Relaxed surfaces of Fe2GeS4 (P-42m)

Miller indices refer to the conventional cell with roughly a = 5.3 Å, c = 5.1 Å. A slab's termination, or an adsorbate's site, needn't be the most stable one. Unless it was free, the lattice is the bulk crystal's, which may come from another functional.

A (100) slab (8 Fe, 4 Ge and 16 S atoms), relaxed in r2SCAN with the first 10 atoms held:
28
Lattice="5.2737 0 0 0 10.2985 0 0 0 24.6874" pbc="T T F"
S 1.304 1.324 11.039
S 3.969 3.825 11.039
S 1.304 6.473 11.039
S 3.969 8.974 11.039
Fe 2.637 0 12.344
Fe 2.637 5.149 12.344
S 3.969 1.324 13.648
S 1.304 3.825 13.648
S 3.969 6.473 13.648
S 1.304 8.974 13.648
S 4.003 1.319 8.292
S 1.271 8.979 8.292
S 1.323 3.809 8.429
S 3.95 6.489 8.429
Fe 0 0 9.628
Ge 2.677 2.365 9.626
Fe 2.637 5.149 9.632
Ge 2.597 7.933 9.626
Fe 0 5.149 9.72
Fe 0 0 14.967
Fe 2.637 0 15.056
Ge 2.677 2.784 15.062
Fe 0 5.149 15.059
Ge 2.597 7.515 15.062
S 1.323 1.34 16.258
S 3.951 8.958 16.258
S 4.002 3.83 16.395
S 1.271 6.469 16.395

A (100) slab (8 Fe, 4 Ge and 16 S atoms), relaxed in r2SCAN with the first 14 atoms held:
28
Lattice="5.2737 0 0 0 10.2985 0 0 0 23.383" pbc="T T F"
Fe 0 0 9.707
Ge 2.637 2.575 9.707
Fe 0 5.149 9.707
Ge 2.637 7.724 9.707
S 1.304 1.324 11.039
S 3.969 3.825 11.039
S 1.304 6.473 11.039
S 3.969 8.974 11.039
Fe 2.637 0 12.344
Fe 2.637 5.149 12.344
S 3.969 1.324 13.648
S 1.304 3.825 13.648
S 3.969 6.473 13.648
S 1.304 8.974 13.648
S 3.975 1.321 8.373
S 1.298 3.828 8.373
S 3.975 6.47 8.373
S 1.298 8.977 8.373
Fe 2.637 0 9.636
Fe 2.637 5.149 9.636
Fe 0 0 15.043
Fe 0 5.149 15.042
Ge 2.637 2.575 15.057
Ge 2.637 7.724 15.057
S 1.32 1.316 16.297
S 3.953 3.834 16.297
S 1.32 6.465 16.297
S 3.954 8.983 16.297

A (311) slab (28 Fe, 14 Ge and 56 S atoms), relaxed in r2SCAN with the first 42 atoms held:
98
Lattice="12.7154 0 0 3.9664 14.1977 0 0 0 26.8325" pbc="T T F"
Fe 1.094 1.653 11.83
Fe 7.451 1.653 11.83
Ge 8.443 5.203 11.83
Fe 3.077 8.752 11.83
Fe 9.435 8.752 11.83
Ge 10.426 12.302 11.83
S 3.26 1.019 12.198
S 9.617 1.04 12.232
S 10.561 4.528 12.246
S 4.18 4.556 12.229
S 5.243 8.118 12.198
S 11.601 8.139 12.232
S 12.544 11.627 12.246
S 6.163 11.654 12.229
Ge 4.272 2.633 13.416
Fe 5.264 6.182 13.416
Fe 11.622 6.182 13.416
Ge 6.256 9.732 13.416
Fe 7.247 13.281 13.416
Fe 13.605 13.281 13.416
S 6.391 1.958 13.833
S 12.725 1.986 13.816
S 13.788 5.548 13.785
S 7.43 5.569 13.818
S 8.374 9.057 13.833
S 14.708 9.084 13.816
S 15.771 12.647 13.785
S 9.413 12.667 13.818
Ge 0.102 0.063 15.003
Fe 1.094 3.612 15.003
Fe 7.451 3.612 15.003
Ge 2.085 7.162 15.003
Fe 3.077 10.711 15.003
Fe 9.435 10.711 15.003
S 3.26 2.999 15.405
S 9.617 2.978 15.371
S 4.203 6.487 15.419
S 10.538 6.515 15.402
S 5.243 10.097 15.405
S 11.601 10.077 15.371
S 6.187 13.586 15.419
S 12.521 13.613 15.402
S 2.179 5.16 7.414
S 1.347 1.613 7.478
S 3.263 8.698 7.458
S 4.138 12.18 7.479
Ge 2.469 3.334 8.546
Fe 3.255 6.788 8.605
Fe 5.216 13.744 8.608
Ge 4.228 10.294 8.652
S 13.551 13.222 8.937
S 12.554 9.735 8.972
S 4.403 2.537 9.101
S 10.643 2.541 9.059
S 11.738 6.159 9.052
S 6.293 9.646 9.117
Fe 12.798 1.95 9.299
S 5.199 6.15 9.305
S 7.155 13.213 9.317
Ge 12.826 7.928 10.101
Ge 10.446 0.531 10.204
Fe 5.321 4.232 10.236
Fe 11.699 4.199 10.227
Fe 7.267 11.281 10.23
Fe 13.616 11.331 10.179
S 0.031 0.019 10.595
S 1.158 3.579 10.584
S 7.513 3.587 10.568
S 8.437 7.112 10.607
S 3.072 10.668 10.616
S 9.446 10.666 10.606
S 2.11 7.083 10.653
S 10.362 14.189 10.699
Fe 10.587 6.519 10.915
Fe 14.518 12.772 15.919
Fe 3.636 0.938 16.132
Fe 5.572 8.062 16.309
Fe 9.627 1.021 16.549
Ge 10.883 4.608 16.546
Fe 11.733 8.111 16.595
Ge 12.698 11.413 16.818
S 11.721 0.25 16.952
S 12.843 3.85 17.026
S 6.369 3.978 17.015
S 13.856 7.455 16.962
S 8.426 10.933 17.024
S 14.863 10.823 17.078
S 5.424 0.456 17.329
Fe 8.521 3.254 17.448
Fe 7.672 5.741 17.545
Fe 9.912 12.485 17.639
S 6.97 7.762 18.004
S 9.624 4.97 18.413
S 10.738 8.288 18.528
S 8.614 1.358 18.556
S 11.786 11.934 18.714
Ge 6.33 2.068 18.775
Ge 8.753 9.382 18.825

A (201) slab (24 Fe, 12 Ge and 48 S atoms, net moment 4 μB), relaxed in r2SCAN:
84
Lattice="10.5474 0 0 0 11.5702 0 0 0 28.2221" pbc="T T F"
S 6.545 7.083 7.508
S 8.891 3.74 7.602
Ge 4.222 3.882 7.657
S 1.049 7.296 7.674
S 4.134 1.626 7.823
Ge 7.542 5.4 8.441
S 1.724 3.868 8.723
S 9.168 9.754 8.713
S 3.906 9.554 8.778
Fe 2.538 7.701 9.181
Fe 7.827 2.331 9.264
S 6.131 3.905 9.298
Fe 5.351 7.84 9.332
Fe 10.39 7.983 9.311
Fe 2.682 2.045 9.413
Fe 10.231 4.059 9.475
S 1.287 0.319 9.904
S 6.649 0.404 9.876
S 9.121 6.141 10.037
S 3.992 6.173 9.958
Ge 7.969 10.241 10.471
Ge 2.714 10.258 10.575
S 9.238 2.69 11.104
S 1.32 8.465 11.095
S 6.603 8.56 11.137
S 3.954 2.686 11.249
Fe 0.043 0.901 11.735
Fe 5.347 0.942 11.717
Fe 2.714 6.707 11.708
Fe 7.856 6.797 11.838
S 1.299 4.972 12.243
S 9.248 10.73 12.302
S 6.565 5.019 12.397
S 4.019 10.752 12.361
Ge 2.6 3.247 12.944
Ge 7.925 3.304 12.956
S 1.291 1.508 13.549
S 6.631 1.539 13.525
S 3.987 7.338 13.527
S 9.227 7.377 13.543
Fe 10.536 5.568 14.043
Fe 7.963 11.34 14.096
Fe 2.689 11.352 14.126
Fe 5.263 5.553 14.179
S 3.953 3.745 14.679
S 9.261 3.784 14.695
S 1.357 9.583 14.697
S 6.565 9.614 14.673
Ge 2.651 7.818 15.266
Ge 7.873 7.874 15.278
S 1.291 6.102 15.825
S 3.974 0.392 15.921
S 9.293 0.37 15.861
S 6.573 6.15 15.979
Fe 2.582 4.325 16.384
Fe 7.987 4.415 16.514
Fe 0.074 10.179 16.505
Fe 5.317 10.221 16.487
S 9.228 8.435 16.973
S 1.329 2.562 17.085
S 6.594 2.657 17.127
S 3.964 8.432 17.118
Ge 7.988 0.863 17.648
Ge 2.695 0.88 17.752
S 3.847 4.981 18.185
S 9.265 4.948 18.264
S 1.375 10.717 18.346
S 6.56 10.803 18.318
Fe 4.957 7.063 18.747
Fe 7.956 9.077 18.809
Fe 5.116 3.139 18.911
Fe 0.077 3.282 18.89
S 0.857 7.217 18.924
Fe 7.812 3.421 19.042
Fe 2.553 8.791 18.958
S 9.18 1.568 19.445
S 3.894 1.367 19.51
S 6.998 7.254 19.499
Ge 2.268 5.721 19.781
S 9.408 9.495 20.399
S 6.322 3.826 20.548
Ge 9.496 7.239 20.566
S 3.618 7.382 20.621
S 1.272 4.039 20.714

A (211) slab (20 Fe, 10 Ge and 40 S atoms), relaxed in r2SCAN with the first 20 atoms held:
70
Lattice="11.5702 0 0 -2.4038 11.5448 0 0 0 24.8937" pbc="T T F"
S 7.393 0.944 11.359
S 9.751 3.818 11.401
Fe 2.179 5.272 11.391
S 0.406 6.716 11.359
S 2.764 9.59 11.401
Fe 6.763 11.044 11.391
S 3.953 1.444 12.484
Fe 7.965 2.863 12.463
S 6.179 4.291 12.465
Ge 10.256 5.749 12.463
S 8.536 7.217 12.484
Fe 0.978 8.635 12.463
S -0.808 10.064 12.465
Ge 3.269 11.521 12.463
Fe 2.179 0.454 13.535
S 0.406 1.898 13.503
S 2.764 4.772 13.545
Fe 6.763 6.226 13.535
S 4.99 7.67 13.503
S 7.347 10.544 13.545
S 5.041 7.701 7.026
S 7.172 10.66 7.048
S 0.494 2.026 7.085
S 2.644 4.883 7.055
Ge 5.327 9.606 8.008
Fe 10.309 1.105 8.058
Ge 0.973 3.931 8.14
Fe 3.289 6.732 8.134
S -0.726 5.349 8.212
S 3.826 11.153 8.179
S 8.671 2.41 8.442
S 1.675 8.145 8.455
S 2.817 0.024 9.146
Fe 7.926 10.057 9.062
S 5.16 2.858 9.194
Fe 9.161 4.347 9.223
S 7.34 5.739 9.213
S 9.693 8.664 9.223
Fe 2.17 10.075 9.222
S 6.155 9.122 10.244
S 10.95 0.444 10.26
Fe 3.412 1.966 10.275
S 1.595 3.365 10.29
Ge 5.61 4.679 10.284
S 3.959 6.24 10.332
Fe 7.937 7.637 10.325
Ge -1.184 10.539 10.315
Ge 10.141 0.922 14.555
Fe 1.008 3.857 14.62
S -0.818 5.231 14.607
S 1.601 8.223 14.629
S 3.755 10.936 14.593
S 8.591 2.531 14.679
Ge 3.298 6.682 14.663
Fe 5.607 9.539 14.68
Fe 6.624 1.513 15.118
Fe -0.366 7.338 15.316
S 7.377 5.821 15.683
S 0.391 11.462 15.699
Fe 1.063 1.432 15.759
S 5.005 2.787 15.922
Fe 5.362 5.005 16.148
Fe -1.53 10.366 16.116
S 10.843 0.357 16.63
S 1.582 3.319 16.757
S 3.657 6.279 16.781
S -1.703 8.301 16.791
S 6.175 9.238 16.785
Ge 3.394 1.838 17.33
Ge 7.491 7.53 17.41
